Relaxed crystal structures

Li2ThPd5 (I4/mmm), relaxed in r2SCAN:
{"group": "I4/mmm", "cell": {"a": 4.227, "c": 14.107}, "sites": [["Li", "4e", 0, 0, 0.2507], ["Th", "2a", 0, 0, 0], ["Pd", "2b", 0, 0, 0.5], ["Pd", "8g", 0, 0.5, 0.1425]]}

LiThRh2 (P4/mmm), relaxed in r2SCAN:
{"group": "P4/mmm", "cell": {"a": 4.28, "c": 3.777}, "sites": [["Li", "1a", 0, 0, 0], ["Th", "1c", 0.5, 0.5, 0], ["Rh", "2e", 0, 0.5, 0.5]]}

LiThAu (P4/nmm), relaxed in r2SCAN:
{"group": "P4/nmm", "origin": 2, "cell": {"a": 3.954, "c": 8.751}, "sites": [["Li", "2a", 0.75, 0.25, 0], ["Th", "2c", 0.25, 0.25, 0.3634], ["Au", "2c", 0.25, 0.25, 0.7745]]}

Li2ThAu4 (I4/mmm), relaxed in r2SCAN:
{"group": "I4/mmm", "cell": {"a": 7.091, "c": 5.273}, "sites": [["Li", "4d", 0, 0.5, 0.25], ["Th", "2a", 0, 0, 0], ["Au", "8h", 0.3004, 0.3004, 0]]}

Li4ThPt2 (P42/mnm), relaxed in r2SCAN:
{"group": "P4_2/mnm", "cell": {"a": 7.79, "c": 4.038}, "sites": [["Li", "8i", 0.1505, 0.6003, 0], ["Th", "2a", 0, 0, 0], ["Pt", "4f", 0.3075, 0.3075, 0]]}

Li4Th3Si4 (Immm), relaxed in r2SCAN:
{"group": "Immm", "cell": {"a": 4.42, "b": 6.748, "c": 14.5}, "sites": [["Li", "8l", 0, 0.3137, 0.3304], ["Th", "2a", 0, 0, 0], ["Th", "4j", 0.5, 0, 0.3704], ["Si", "4h", 0, 0.1803, 0.5], ["Si", "4i", 0, 0, 0.2131]]}

Li2Th2Zn15 (R-3m), relaxed in r2SCAN:
{"group": "R-3m", "cell": {"a": 9.013, "c": 12.989}, "sites": [["Li", "6c", 0, 0, 0.0977], ["Th", "6c", 0, 0, 0.341], ["Zn", "9d", 0.5, 0, 0.5], ["Zn", "18f", 0.2902, 0, 0], ["Zn", "18h", 0.165, 0.835, 0.4874]]}

LiThIr4 (F-43m), relaxed in r2SCAN:
{"group": "F-43m", "cell": {"a": 7.493}, "sites": [["Li", "4a", 0, 0, 0], ["Th", "4c", 0.25, 0.25, 0.25], ["Ir", "16e", 0.6258, 0.6258, 0.6258]]}

LiThHg2 (Fm-3m), relaxed in r2SCAN:
{"group": "Fm-3m", "cell": {"a": 7.27}, "sites": [["Li", "4a", 0, 0, 0], ["Th", "4b", 0.5, 0.5, 0.5], ["Hg", "8c", 0.25, 0.25, 0.25]]}
